Relaxed point defects in SbTe2F6 (P-1)

Each is one defect in a periodic cell, named by the atoms that it adds and removes. Nearby atoms may have rearranged, and its site needn't be the most stable one. Unless it was free, the lattice is the bulk crystal's, which may come from another functional.

Sn in place of one Sb atom (F36Sb5SnTe12, charge -1), loosely relaxed in r2SCAN+rVV10:
54
Lattice="-0.1787 5.6381 -7.9338 7.0544 7.8384 0.0505 9.0361 -7.78 0.03" pbc="T T T"
F 6.28 0.257 -7.423
F 4.689 4.179 -7.427
F 9.997 4.265 -7.356
F 8.051 8.045 -7.403
F 2.743 8.097 -7.44
F 6.392 12.027 -7.405
Sn 10.096 -0.418 -6.654
Sb 6.433 7.369 -6.689
F 4.012 1.333 -6.566
F 1.858 5.52 -6.57
F 7.17 5.609 -6.646
F 12.459 5.643 -6.65
Sb 11.73 7.403 -6.645
F 5.787 9.146 -6.571
F 9.486 1.458 -6.41
F 4.861 6.718 -5.871
F 10.155 6.758 -5.823
F 8.459 -1.063 -5.748
Te 12.137 2.763 -5.555
Te 6.845 2.775 -5.504
Te 1.435 2.896 -5.488
F 5.431 -0.201 -4.947
F 7.171 7.62 -4.932
F 10.941 -0.181 -4.811
Te 8.55 4.545 -4.395
Te 13.88 4.519 -4.432
Te 3.15 4.63 -4.425
Te 7.451 1.029 -3.545
Te 12.632 1.069 -3.531
Te 1.923 1.211 -3.438
F 5.126 5.887 -2.954
F 8.733 -1.941 -2.891
F 10.453 5.877 -2.92
Te 9.121 2.808 -2.403
Te 14.404 2.823 -2.412
Te 3.661 2.94 -2.367
F 5.73 -1.073 -2.036
F 7.455 6.764 -2.031
F 11.069 -1.048 -1.943
F 6.525 4.366 -1.316
F 11.857 4.361 -1.284
F 10.136 -3.449 -1.238
Sb 4.145 -1.702 -1.217
F 3.419 0.051 -1.243
F 8.752 0.084 -1.204
F 14.145 0.103 -1.205
Sb 5.876 6.143 -1.203
Sb 9.476 -1.683 -1.144
F 9.549 -6.338 -0.526
F 13.294 -2.323 -0.454
F 5.923 1.464 -0.486
F 9.588 5.436 -0.455
F 7.854 -2.333 -0.413
F 11.195 1.514 -0.439

Sn in place of one Sb atom (F36Sb5SnTe12, charge +1), loosely relaxed in r2SCAN+rVV10:
54
Lattice="-0.1787 5.6381 -7.9338 7.0544 7.8384 0.0505 9.0361 -7.78 0.03" pbc="T T T"
F 4.743 4.099 -7.465
F 6.34 11.99 -7.475
F 10.078 4.134 -7.424
F 6.252 0.46 -7.254
F 11.456 0.63 -7.324
F 7.974 8.014 -7.259
F 8.811 1.464 -6.707
Sn 9.94 -0.405 -6.649
F 3.819 1.334 -6.559
Sb 6.338 7.313 -6.601
F 5.655 9.094 -6.553
F 7.09 5.57 -6.46
Sb 11.728 7.484 -6.516
F 1.854 5.663 -6.417
F 12.586 5.786 -6.441
F 4.696 6.716 -5.868
F 8.32 -1.094 -5.809
F 10.166 6.715 -5.773
Te 7.401 2.616 -5.722
Te 12.302 2.959 -5.589
Te 1.234 2.924 -5.508
F 10.435 0.333 -4.851
F 5.33 0.033 -4.808
F 6.96 7.64 -4.811
Te 9.186 4.348 -4.521
Te 14.418 4.306 -4.527
Te 3.229 4.497 -4.492
Te 1.595 1.211 -3.36
Te 7.364 1.19 -3.362
Te 12.245 1.307 -3.357
F 8.769 -1.833 -2.974
F 5.208 5.617 -3.046
F 10.512 5.942 -2.986
Te 3.642 2.729 -2.442
Te 14.497 2.527 -2.347
Te 9.479 2.645 -2.334
F 5.771 -1.043 -2.064
F 7.455 6.707 -2.077
F 11.121 -1.018 -2.004
F 10.128 -3.462 -1.417
F 11.891 4.349 -1.444
Sb 4.195 -1.708 -1.258
F 14.072 -0.097 -1.341
F 6.696 4.265 -1.33
Sb 5.899 5.981 -1.293
Sb 9.526 -1.677 -1.227
F 3.416 0.03 -1.228
F 8.829 0.096 -1.14
F 9.504 -6.389 -0.531
F 13.343 -2.542 -0.533
F 7.908 -2.325 -0.466
F 9.645 5.398 -0.504
F 5.923 1.377 -0.432
F 11.345 1.467 -0.351

Sn in place of one Sb atom (F36Sb5SnTe12, atomic moments summing to 0.6 μB), loosely relaxed in r2SCAN+rVV10:
54
Lattice="-0.1787 5.6381 -7.9338 7.0544 7.8384 0.0505 9.0361 -7.78 0.03" pbc="T T T"
F 6.417 12.001 -7.456
F 4.741 4.119 -7.444
F 10.076 4.119 -7.422
F 6.244 0.389 -7.311
F 11.481 0.615 -7.273
F 8.044 7.999 -7.298
F 8.84 1.423 -6.736
Sn 9.898 -0.385 -6.646
F 3.847 1.302 -6.617
Sb 6.402 7.34 -6.627
Sb 11.712 7.435 -6.576
F 5.735 9.118 -6.609
F 7.131 5.583 -6.493
F 12.552 5.727 -6.523
F 1.861 5.693 -6.401
F 4.765 6.742 -5.895
F 8.279 -1.127 -5.817
F 10.153 6.682 -5.818
Te 7.279 2.581 -5.64
Te 12.24 2.839 -5.616
Te 1.39 2.934 -5.465
F 5.323 -0.048 -4.867
F 10.411 0.275 -4.815
F 7.034 7.67 -4.846
Te 8.923 4.382 -4.457
Te 3.314 4.53 -4.478
Te 14.127 4.404 -4.449
Te 7.361 1.086 -3.374
Te 1.808 1.212 -3.412
Te 12.305 1.221 -3.432
F 5.28 5.69 -3.029
F 8.72 -1.86 -2.942
F 10.449 5.949 -2.934
Te 14.372 2.658 -2.368
Te 3.745 2.796 -2.428
Te 9.313 2.697 -2.319
F 7.527 6.733 -2.064
F 5.742 -1.065 -2.05
F 11.093 -1.064 -2.006
F 10.1 -3.486 -1.406
F 11.829 4.357 -1.384
F 14.141 -0.046 -1.314
F 6.72 4.297 -1.317
Sb 5.965 6.034 -1.27
Sb 4.159 -1.692 -1.226
Sb 9.502 -1.705 -1.208
F 3.445 0.069 -1.193
F 8.819 0.076 -1.13
F 9.547 -6.415 -0.555
F 13.395 -2.483 -0.533
F 5.972 1.384 -0.45
F 7.878 -2.322 -0.442
F 11.305 1.441 -0.405
F 9.607 5.462 -0.442

O in place of one F atom (F35OSb6Te12, charge -1), loosely relaxed in r2SCAN+rVV10:
54
Lattice="-0.1787 5.6381 -7.9338 7.0544 7.8384 0.0505 9.0361 -7.78 0.03" pbc="T T T"
F 4.697 4.208 -7.451
F 6.258 0.298 -7.387
F 2.74 8.044 -7.411
F 8.044 8.057 -7.41
F 6.406 11.965 -7.409
F 9.938 4.31 -7.346
F 1.848 5.547 -6.714
F 7.167 5.616 -6.667
Sb 6.431 7.376 -6.691
F 12.438 5.682 -6.644
Sb 11.703 7.435 -6.622
F 5.777 9.149 -6.566
Sb 10.206 -0.429 -6.521
F 3.986 1.367 -6.523
F 9.547 1.371 -6.394
F 4.849 6.719 -5.892
F 8.567 -1.097 -5.807
F 10.126 6.785 -5.808
Te 12.098 2.895 -5.608
Te 6.8 2.849 -5.498
Te 1.383 2.961 -5.475
F 5.4 -0.176 -4.919
F 7.152 7.605 -4.929
O 10.991 -0.316 -4.772
Te 13.987 4.39 -4.374
Te 8.601 4.543 -4.413
Te 3.281 4.561 -4.429
Te 12.265 0.959 -3.739
Te 7.337 1.114 -3.503
Te 1.725 1.298 -3.382
F 5.19 5.881 -2.99
F 8.816 -1.95 -2.924
F 10.476 5.879 -2.947
Te 14.303 2.66 -2.406
Te 9.14 2.807 -2.421
Te 3.663 2.867 -2.368
F 5.747 -1.064 -2.057
F 7.48 6.795 -1.998
F 11.105 -1.012 -1.885
F 6.584 4.347 -1.358
F 3.432 0.062 -1.278
F 11.867 4.369 -1.289
F 10.206 -3.412 -1.176
Sb 4.16 -1.694 -1.244
Sb 9.482 -1.67 -1.158
F 8.741 0.092 -1.249
F 14.162 0.059 -1.161
Sb 5.898 6.11 -1.218
F 13.322 -2.406 -0.507
F 5.908 1.483 -0.489
F 9.603 5.462 -0.465
F 7.856 -2.328 -0.45
F 11.165 1.572 -0.419
F 9.634 -6.256 -0.323

O in place of one F atom (F35OSb6Te12, charge +1), loosely relaxed in r2SCAN+rVV10:
54
Lattice="-0.1787 5.6381 -7.9338 7.0544 7.8384 0.0505 9.0361 -7.78 0.03" pbc="T T T"
F 4.705 4.047 -7.627
F 7.892 8.061 -7.476
F 10.003 4.429 -7.383
F 6.423 11.909 -7.373
F 6.194 0.395 -7.332
F 2.752 8.228 -7.184
F 7.093 5.599 -6.738
Sb 6.33 7.354 -6.679
Sb 11.621 7.488 -6.65
F 3.848 1.409 -6.606
F 12.448 5.78 -6.597
F 1.888 5.742 -6.479
Sb 10.205 -0.27 -6.398
F 5.651 9.109 -6.444
F 9.51 1.5 -6.219
F 10.016 6.81 -5.923
F 4.8 6.62 -5.839
F 8.599 -0.962 -5.68
Te 1.348 2.999 -5.543
Te 6.485 2.999 -5.544
Te 12.104 3.237 -5.41
F 5.166 -0.063 -4.89
F 7.134 7.536 -4.947
O 10.981 -0.106 -4.581
Te 3.618 4.295 -4.496
Te 8.524 4.55 -4.546
Te 14.501 4.183 -4.429
Te 6.921 1.219 -3.476
Te 11.615 1.291 -3.463
Te 1.339 1.346 -3.268
F 10.494 5.736 -3.128
F 9.07 -2.009 -2.988
F 5.339 5.724 -3.004
Te 8.992 2.763 -2.483
Te 3.658 2.59 -2.309
Te 14.928 2.591 -2.262
F 5.761 -1.164 -2.216
F 11.19 -0.841 -1.908
F 7.545 6.779 -1.914
F 11.97 4.225 -1.56
Sb 4.185 -1.858 -1.43
F 3.396 -0.124 -1.403
F 8.734 0.061 -1.387
F 6.758 4.284 -1.313
F 10.489 -3.302 -1.151
Sb 9.604 -1.631 -1.191
F 14.197 -0.056 -1.177
Sb 5.96 6.011 -1.209
F 9.664 5.236 -0.635
F 8.017 -2.403 -0.511
F 5.729 1.485 -0.45
F 11.187 1.613 -0.492
F 4.375 5.224 -0.545
F 9.698 -6.143 -0.224

O in place of one F atom (F35OSb6Te12, atomic moments summing to 0.6 μB), loosely relaxed in r2SCAN+rVV10:
54
Lattice="-0.1787 5.6381 -7.9338 7.0544 7.8384 0.0505 9.0361 -7.78 0.03" pbc="T T T"
F 4.788 4.029 -7.621
F 9.981 4.397 -7.351
F 2.88 8.116 -7.398
F 7.985 8.094 -7.433
F 6.212 0.379 -7.327
F 6.294 12.044 -7.329
F 7.251 5.588 -6.799
F 3.831 1.379 -6.688
Sb 6.419 7.306 -6.711
Sb 11.637 7.478 -6.652
F 1.944 5.678 -6.591
F 12.486 5.778 -6.548
F 5.675 9.031 -6.463
Sb 10.402 -0.283 -6.413
F 9.823 1.525 -6.11
F 4.904 6.503 -5.928
F 10.048 6.773 -5.916
Te 6.749 2.859 -5.609
F 8.861 -0.881 -5.483
Te 1.326 2.885 -5.513
Te 12.044 3.274 -5.427
F 7.177 7.489 -4.956
F 5.184 -0.022 -4.908
O 11.43 -0.183 -4.719
Te 8.514 4.566 -4.497
Te 14.431 4.139 -4.377
Te 3.242 4.525 -4.433
Te 7.091 1.182 -3.512
Te 11.74 1.285 -3.497
Te 1.754 1.177 -3.42
F 10.364 5.909 -3.046
F 9.109 -2.174 -2.94
F 5.101 5.798 -2.898
Te 14.391 2.15 -2.523
Te 3.693 2.783 -2.394
Te 8.884 2.885 -2.398
F 5.742 -1.204 -2.239
F 11.225 -0.99 -1.889
F 7.333 6.841 -1.909
F 11.766 4.248 -1.564
Sb 4.159 -1.786 -1.38
F 8.786 -0.014 -1.417
F 3.499 0 -1.316
Sb 9.62 -1.715 -1.163
F 6.561 4.358 -1.211
F 13.966 0.003 -1.092
Sb 5.787 6.084 -1.13
F 10.452 -3.405 -1.013
F 8.002 -2.444 -0.508
F 5.901 1.462 -0.519
F 11.235 1.525 -0.49
F 9.606 5.428 -0.539
F 13.255 -2.468 -0.382
F 9.643 -6.071 -0.111

One Sb vacancy (F48Sb7Te16, net moment 1 μB), relaxed in r2SCAN+rVV10:
71
Lattice="7.233 2.2004 7.9843 9.2813 -1.2568 23.8756 9.0361 -7.78 0.03" pbc="T T T"
Te 3.296 -0.703 2.877
Te 6.743 -4.367 4.849
F 5.417 0.295 4.996
Te 9.613 -2.934 5.641
F 11.417 -6.873 5.885
F 9.13 -5.764 6.645
F 6.928 -1.147 6.614
F 14.256 -5.525 6.847
Sb 6.091 0.563 6.761
F 11.533 -4.326 7.427
F 4.546 -0.27 7.462
F 8.311 -3.233 8.311
F 6.746 0.826 8.516
F 13.587 -3.185 8.756
F 11.174 -2.274 9.162
Sb 11.943 -3.996 9.253
F 12.824 -5.675 9.362
F 6.147 -2.104 9.369
F 10.315 -4.733 9.834
Te 8.758 -0.452 10.369
F 12.4 -3.711 11.084
Te 14.278 -6.671 11.585
F 15.083 -3.517 11.997
Te 9.656 -2.13 12.271
F 16.36 -5.734 13.075
Te 11.461 -0.295 13.087
Te 5.881 -0.641 13.497
F 13.155 -4.669 13.95
F 10.788 -3.546 14.358
Sb 11.517 -5.254 14.731
F 8.772 0.732 14.742
Sb 17.1 -5.303 14.782
F 8.021 -1.964 15.538
F 13.149 -1.912 15.513
F 15.493 -5.9 15.606
F 12.086 -4.628 16.421
F 10.468 -1.191 16.368
F 17.85 -4.917 16.457
F 14.675 -3.46 17.073
Sb 8.883 -1.77 17.199
Sb 14.002 -1.681 17.188
F 8.377 0.04 17.439
Te 13.939 -6.326 18.039
F 12.495 -2.321 18.124
Te 19.741 -6.201 18.524
F 9.738 -1.658 18.911
F 14.902 -1.449 18.853
Te 15.931 -4.848 19.237
F 17.121 -7.733 20.486
Te 11.325 -0.157 20.452
F 13.049 -3.251 20.822
F 18.156 -3.676 21.02
Te 16.114 -6.409 21.468
F 15.327 -2.306 21.786
F 9.706 -2.109 21.949
F 14.485 -4.717 22.536
F 12.991 -1.197 22.515
Sb 13.741 -2.937 22.575
F 19.567 -4.722 23.077
F 12.137 -3.647 23.268
F 17.144 -3.684 23.507
F 14.398 -2.7 24.323
F 11.915 -1.23 25.06
F 16.714 -1.38 25.175
F 21.97 -5.696 25.284
F 17.814 -5.323 25.736
F 14.532 -0.122 26.076
Te 16.402 -4.192 26.307
F 19.783 -6.799 27.109
Te 18.276 -2.472 27.497
Te 20.945 -5.786 28.32

One F vacancy (F47Sb8Te16, net moment 1 μB), relaxed in r2SCAN+rVV10:
71
Lattice="7.233 2.2004 7.9843 9.2813 -1.2568 23.8756 9.0361 -7.78 0.03" pbc="T T T"
F 8.721 -6.657 2.213
Te 3.351 -0.979 3.512
Te 7.342 -4.449 4.463
F 5.225 0.289 5.013
Te 9.1 -2.78 5.618
F 11.22 -6.625 6.005
F 8.895 -5.541 6.718
F 6.581 -1.195 6.709
F 14.184 -5.469 6.755
Sb 5.891 0.572 6.791
F 4.281 -0.153 7.476
F 11.471 -4.014 7.562
F 8.295 -3.092 8.511
F 6.547 0.842 8.54
F 13.779 -3.33 8.684
F 12.706 -5.74 9.297
Sb 12.11 -3.94 9.341
F 6.019 -2.054 9.395
F 11.632 -2.114 9.504
F 10.426 -4.474 10.002
Te 8.895 -0.516 10.322
F 12.77 -3.846 11.125
Te 14.258 -6.787 11.537
Te 9.441 -2.253 12.314
F 10.949 -5.449 12.909
F 16.166 -5.378 12.985
Te 5.835 -0.713 13.5
Te 11.109 -0.5 13.492
F 13.253 -4.491 13.894
F 10.9 -3.36 14.537
F 8.506 0.924 14.639
Sb 11.645 -5.106 14.662
Sb 16.858 -5.095 14.748
F 7.965 -2.036 15.384
F 15.241 -5.785 15.451
F 13.212 -1.828 15.474
F 12.256 -4.77 16.41
F 10.198 -0.953 16.427
F 17.492 -4.822 16.508
F 14.681 -3.354 17.136
Sb 8.624 -1.736 17.127
Sb 13.922 -1.615 17.206
F 16.877 -7.796 17.273
F 12.355 -2.292 18.013
Te 14.366 -6.159 18.282
Te 19.625 -6.285 18.574
F 9.315 -1.439 18.893
F 14.683 -1.4 18.951
Te 16.305 -4.552 19.312
Te 11.213 -0.22 20.529
F 13.254 -3.688 20.625
F 15.395 -2.272 21.618
Te 15.868 -5.6 21.855
Sb 13.995 -3.319 22.373
F 12.892 -1.785 22.424
F 19.534 -4.673 22.665
F 17.229 -3.552 23.347
F 18.681 -7.427 23.507
F 14.561 -2.968 24.148
F 21.127 -6.68 24.364
F 11.171 -1.289 25.033
F 16.716 -1.235 25.131
Sb 19.529 -7.291 25.175
F 19.002 -5.488 25.44
F 14.312 -0.304 25.873
Te 16.255 -3.96 26.308
F 20.413 -7.145 26.883
Te 18.149 -2.359 27.399
Te 21.575 -5.369 28.587
F 16.804 -0.071 29.93
F 19.808 -2.192 31.062
